Relaxed crystal structures

TiCd2 (P6/mmm), relaxed in optB86b-vdW:
{"group": "P6/mmm", "cell": {"a": 4.727, "c": 2.966}, "sites": [["Ti", "1a", 0, 0, 0], ["Cd", "2d", "1/3", "2/3", 0.5]]}

Ba2Ru (P-3m1), relaxed in optB86b-vdW:
{"group": "P-3m1", "cell": {"a": 4.476, "c": 6.443}, "sites": [["Ru", "1a", 0, 0, 0], ["Ba", "2d", "1/3", "2/3", 0.2354]]}

Ba2Pd (P-3m1), relaxed in optB86b-vdW:
{"group": "P-3m1", "cell": {"a": 4.535, "c": 7.349}, "sites": [["Pd", "1a", 0, 0, 0], ["Ba", "2d", "1/3", "2/3", 0.2335]]}

Mg2Ti (P-3m1), relaxed in optB86b-vdW:
{"group": "P-3m1", "cell": {"a": 2.982, "c": 7.738}, "sites": [["Ti", "1a", 0, 0, 0], ["Mg", "2d", "1/3", "2/3", 0.3262]]}

TiTl2 (C2/m), relaxed in optB86b-vdW:
{"group": "C2/m", "cell": {"a": 8.068, "b": 5.253, "c": 3.26, "beta": 91.87}, "sites": [["Ti", "2a", 0, 0, 0], ["Tl", "4i", 0.3306, 0, 0.6741]]}

TiTl2 (C2/m), no spin, relaxed in optB86b-vdW:
{"group": "C2/m", "cell": {"a": 8.056, "b": 5.25, "c": 3.233, "beta": 91.21}, "sites": [["Ti", "2a", 0, 0, 0], ["Tl", "4i", 0.33, 0, 0.6742]]}

Ca2Ti (P2/c), relaxed in optB86b-vdW:
{"group": "P2/c", "cell": {"a": 8.594, "b": 3.512, "c": 5.914, "beta": 90.9}, "sites": [["Ca", "4g", 0.3057, 0.2424, 0.4184], ["Ti", "2e", 0, 0.7204, 0.25]]}

Ti2C (P-3m1), relaxed in optB86b-vdW:
{"group": "P-3m1", "cell": {"a": 3.046, "c": 4.884}, "sites": [["C", "1a", 0, 0, 0], ["Ti", "2d", "1/3", "2/3", 0.2384]]}

TiTl2 (P-3m1), relaxed in optB86b-vdW:
{"group": "P-3m1", "cell": {"a": 3.256, "c": 7.539}, "sites": [["Ti", "1a", 0, 0, 0], ["Tl", "2d", "1/3", "2/3", 0.3146]]}

TiTl2 (R-3m), relaxed in optB86b-vdW:
{"group": "R-3m", "cell": {"a": 3.298, "c": 21.689}, "sites": [["Ti", "3a", 0, 0, 0], ["Tl", "6c", 0, 0, 0.228]]}
